Relaxed surfaces of C3Zr2Sc2Cl2Na (R-3m)

Miller indices refer to the conventional cell with roughly a = 3.4 Å, c = 45.5 Å. A slab's termination, or an adsorbate's site, needn't be the most stable one. Unless it was free, the lattice is the bulk crystal's, which may come from another functional.

A (0001) slab (6 C, 4 Cl, 2 Na, 4 Sc and 4 Zr atoms), relaxed in r2SCAN+rVV10:
20
Lattice="3.4008 0 0 0 5.8904 0 0 0 30.1877" pbc="T T F"
Na 0 0.039 7.569
Cl 0 1.98 9.412
Cl 1.7 4.893 9.38
Sc 1.7 0.988 11.234
Sc 0 3.92 11.247
C 0 5.89 12.345
C 1.7 2.946 12.35
Zr 0 1.962 13.774
Zr 1.7 4.909 13.771
C 1.7 0.982 15.094
C 0 3.927 15.094
Zr 0 0.001 16.414
Zr 1.7 2.945 16.417
C 0 1.964 17.843
C 1.7 4.907 17.838
Sc 0 3.934 18.941
Sc 1.7 0.976 18.954
Cl 1.7 2.961 20.808
Cl 0 5.874 20.775
Na 0 1.925 22.618

A (1 0 -1 10) slab (15 C, 10 Cl, 5 Na, 10 Sc and 10 Zr atoms), relaxed in r2SCAN+rVV10 with the first 10 atoms held:
50
Lattice="3.4008 0 0 0 18.0844 0 0 0 25.7115" pbc="T T F"
Sc 0 2.1 12.447
C 1.7 3.502 12.709
Zr 0 5.265 12.739
Cl 1.7 17.979 12.704
C 1.7 6.892 12.856
Na 0 15.935 12.856
Zr 0 8.52 12.973
C 1.7 10.283 13.002
Cl 1.7 13.891 13.008
Sc 0 11.685 13.265
Na 0 12.553 7.45
Cl 1.7 14.75 7.363
Sc 0 17.114 7.598
Cl 1.7 10.507 7.667
C 1.7 0.323 7.797
Zr 0 2.168 8.002
C 1.7 3.69 8.002
Zr 0 5.368 8.188
C 1.7 7.005 8.161
Sc 0 8.434 8.275
Sc 1.7 0.511 10.026
Na 1.7 14.269 10.116
C 0 1.926 10.241
Cl 0 16.337 10.154
Cl 0 12.26 10.327
Zr 1.7 3.694 10.357
C 0 5.318 10.41
Zr 1.7 6.956 10.519
C 0 8.705 10.504
Sc 1.7 10.094 10.746
Sc 1.7 3.691 14.966
C 0 5.079 15.208
Zr 1.7 6.829 15.193
C 0 8.467 15.302
Cl 0 1.525 15.385
Zr 1.7 10.091 15.354
C 0 11.859 15.471
Cl 0 15.532 15.558
Na 1.7 17.6 15.596
Sc 1.7 13.273 15.686
Sc 0 5.35 17.436
Zr 0 8.416 17.524
C 1.7 6.78 17.55
C 1.7 10.095 17.709
Zr 0 11.616 17.71
C 1.7 13.462 17.914
Cl 1.7 3.278 18.045
Sc 0 14.755 18.114
Na 0 1.232 18.262
Cl 1.7 17.12 18.348

A (01-12) slab (12 C, 8 Cl, 4 Na, 8 Sc and 8 Zr atoms), relaxed in r2SCAN+rVV10:
40
Lattice="3.4008 0 0 0 15.3141 0 0 0 30.5798" pbc="T T F"
Sc 0 11.026 7.659
C 1.7 11.789 8.696
Cl 0 8.758 8.918
Zr 0 12.989 10.06
Sc 1.7 10.372 10.446
Na 0 6.602 10.57
C 1.7 14.129 11.03
C 0 11.298 11.559
Cl 1.7 8.184 11.995
Zr 0 15.288 12.226
Cl 0 4.66 12.296
Zr 1.7 12.563 12.801
C 1.7 1.252 13.231
Sc 0 9.937 13.399
Na 1.7 6.074 13.685
C 0 13.787 13.872
Sc 0 2.335 14.172
C 1.7 10.869 14.469
Zr 1.7 15.013 14.978
Cl 0 7.777 15.07
Cl 1.7 4.138 15.51
Zr 0 12.217 15.602
C 0 1.046 16.111
Sc 1.7 9.58 16.408
C 1.7 13.442 16.707
Na 0 5.841 16.895
Sc 1.7 1.979 17.18
C 0 10.663 17.349
Zr 0 14.666 17.778
Cl 1.7 7.256 18.284
Zr 1.7 11.942 18.353
Cl 0 3.732 18.585
C 1.7 0.618 19.021
C 0 13.101 19.55
Na 1.7 5.314 20.01
Sc 0 1.543 20.134
Zr 1.7 14.241 20.52
Cl 1.7 3.157 21.662
C 0 0.126 21.884
Sc 1.7 0.89 22.921

A (10-17) slab (12 C, 8 Cl, 4 Na, 8 Sc and 8 Zr atoms), relaxed in r2SCAN+rVV10 with the first 14 atoms held:
40
Lattice="3.4008 0 0 -1.7004 16.6701 0 0 0 25.6598" pbc="T T F"
Zr 1.7 9.007 10.942
C 0 10.599 11.299
Zr 1.7 12.192 11.656
C 0 13.93 11.947
Sc 1.7 15.278 12.414
Cl 1.7 0.827 12.488
Na 0 2.871 12.64
Cl 1.7 4.915 12.793
Sc 0 7.134 12.867
C 1.7 8.482 13.334
Zr 0 10.221 13.625
C 1.7 11.813 13.982
Zr 0 13.406 14.339
C 1.7 15.145 14.63
Sc 0 4.857 7.552
C 1.7 6.117 7.993
Na 1.7 1.488 8.291
Zr 0 7.877 8.435
C 1.7 9.389 8.675
Zr 0 11.037 9.104
C 1.7 12.637 9.359
Cl 1.7 16.17 9.561
Sc 0 14.061 9.712
Cl 0 3.727 9.926
Sc 1.7 5.879 10.215
C 0 7.284 10.609
Sc 0 16.52 15.073
Cl 0 6.263 15.434
Cl 0 2.177 15.583
Sc 1.7 8.344 15.587
C 0 9.769 15.923
Zr 1.7 11.367 16.172
Na 1.7 4.411 16.367
C 0 13.003 16.604
Zr 1.7 14.511 16.827
C 0 16.219 17.294
Sc 0 0.77 17.828
Cl 1.7 5.969 18.511
Cl 1.7 2.383 19.154
Na 0 4.489 19.652

A (10-14) slab (12 C, 8 Cl, 4 Na, 8 Sc and 8 Zr atoms), relaxed in r2SCAN+rVV10:
40
Lattice="3.4008 0 0 0 15.6871 0 0 0 27.3531" pbc="T T F"
Sc 0 9.175 7.649
Na 1.7 5.349 7.954
C 1.7 10.301 8.326
Cl 0 3.571 8.75
Zr 0 11.93 9.103
C 1.7 13.359 9.568
Cl 0 7.614 9.694
Zr 0 14.91 10.195
Sc 1.7 9.68 10.491
C 1.7 0.768 10.636
Sc 0 2.19 11.001
C 0 10.97 11.15
Cl 1.7 4.284 11.643
Zr 1.7 12.628 11.801
Na 0 6.258 11.986
C 0 14.177 12.303
Zr 1.7 0.066 12.835
Cl 1.7 8.262 12.79
C 0 1.732 13.365
Sc 0 10.445 13.393
Sc 1.7 3.03 13.96
C 1.7 11.743 13.988
Zr 0 13.409 14.518
Cl 0 5.214 14.564
C 1.7 14.986 15.05
Na 1.7 7.217 15.367
Zr 0 0.848 15.552
Cl 0 9.192 15.71
C 1.7 2.505 16.203
Sc 1.7 11.285 16.352
C 0 12.707 16.717
Sc 0 3.795 16.863
Zr 1.7 14.253 17.158
Cl 1.7 5.862 17.659
C 0 0.116 17.785
Zr 1.7 1.545 18.25
Cl 1.7 9.905 18.603
C 0 3.175 19.027
Na 0 8.127 19.399
Sc 1.7 4.301 19.704

A (10-11) slab (12 C, 8 Cl, 4 Na, 8 Sc and 8 Zr atoms), relaxed in r2SCAN+rVV10 with the first 19 atoms held:
40
Lattice="3.4008 0 0 -1.7004 15.2194 0 0 0 29.2048" pbc="T T F"
C 0 2.889 11.975
Zr 1.7 14.045 12.237
Cl 1.7 9.563 12.527
Sc 1.7 3.985 12.888
C 1.7 0.19 13.133
Sc 0 11.614 13.378
Cl 0 6.036 13.739
Zr 0 1.554 14.028
C 1.7 12.711 14.291
Na 1.7 7.895 14.602
C 1.7 3.079 14.914
Zr 0 14.235 15.176
Cl 0 9.753 15.466
Sc 0 4.175 15.827
C 0 0.38 16.072
Sc 1.7 11.804 16.317
Cl 1.7 6.226 16.678
Zr 1.7 1.744 16.968
C 0 12.901 17.23
Sc 0 11.534 7.59
C 1.7 12.503 8.429
Cl 0 9.623 9.256
Zr 0 13.957 9.51
C 0 0.034 10.262
Sc 1.7 11.409 10.427
Cl 1.7 5.658 10.777
Na 0 7.498 11.088
Zr 1.7 1.444 11.234
C 0 12.572 11.307
Na 0 8.181 17.828
C 0 3.213 17.891
Zr 1.7 14.37 17.979
Sc 1.7 4.363 18.758
C 1.7 0.543 18.952
Cl 1.7 9.593 19.106
Zr 0 1.865 19.708
Cl 0 6.207 19.809
C 1.7 3.344 20.771
Na 1.7 8.052 21.25
Sc 0 4.351 21.619

A (10-11) slab (18 C, 12 Cl, 6 Na, 12 Sc and 12 Zr atoms), relaxed in r2SCAN+rVV10 with the first 19 atoms held:
60
Lattice="3.4008 0 0 -1.7004 15.2194 0 0 0 35.083" pbc="T T F"
C 1.7 3.079 14.914
Zr 0 14.235 15.176
Cl 0 9.753 15.466
Sc 0 4.175 15.827
C 0 0.38 16.072
Sc 1.7 11.804 16.317
Cl 1.7 6.226 16.678
Zr 1.7 1.744 16.968
C 0 12.901 17.23
Na 0 8.085 17.541
C 0 3.269 17.853
Zr 1.7 14.425 18.115
Cl 1.7 9.943 18.405
Sc 1.7 4.365 18.766
C 1.7 0.57 19.011
Sc 0 11.994 19.256
Cl 0 6.416 19.617
Zr 0 1.934 19.907
C 1.7 13.091 20.169
Sc 0 11.637 7.54
C 1.7 12.568 8.425
Cl 0 9.674 9.15
Zr 0 13.967 9.555
C 0 0.014 10.327
Sc 1.7 11.445 10.39
Cl 1.7 5.668 10.687
Na 0 7.546 10.864
Zr 1.7 1.377 11.298
C 0 12.565 11.337
C 0 2.752 12.074
Cl 1.7 9.564 12.321
Zr 1.7 14.031 12.339
Sc 1.7 4.048 12.745
C 1.7 0.193 13.186
Sc 0 11.554 13.358
Cl 0 5.992 13.711
Zr 0 1.605 14.076
C 1.7 12.683 14.27
Na 1.7 7.868 14.385
Na 1.7 8.293 20.634
C 1.7 3.476 20.808
Zr 0 14.587 21.011
Cl 0 10.107 21.613
Sc 0 4.605 21.71
C 0 0.752 21.905
Sc 1.7 12.182 22.264
Zr 1.7 2.137 22.747
Cl 1.7 6.603 22.691
C 0 13.383 23.019
C 0 3.6 23.727
Zr 1.7 14.803 23.806
Na 0 8.587 23.964
Sc 1.7 4.718 24.657
C 1.7 0.939 24.766
Cl 1.7 9.911 25.315
Zr 0 2.237 25.537
Cl 0 6.525 25.759
C 1.7 3.665 26.637
Na 1.7 8.247 27.381
Sc 0 4.642 27.531
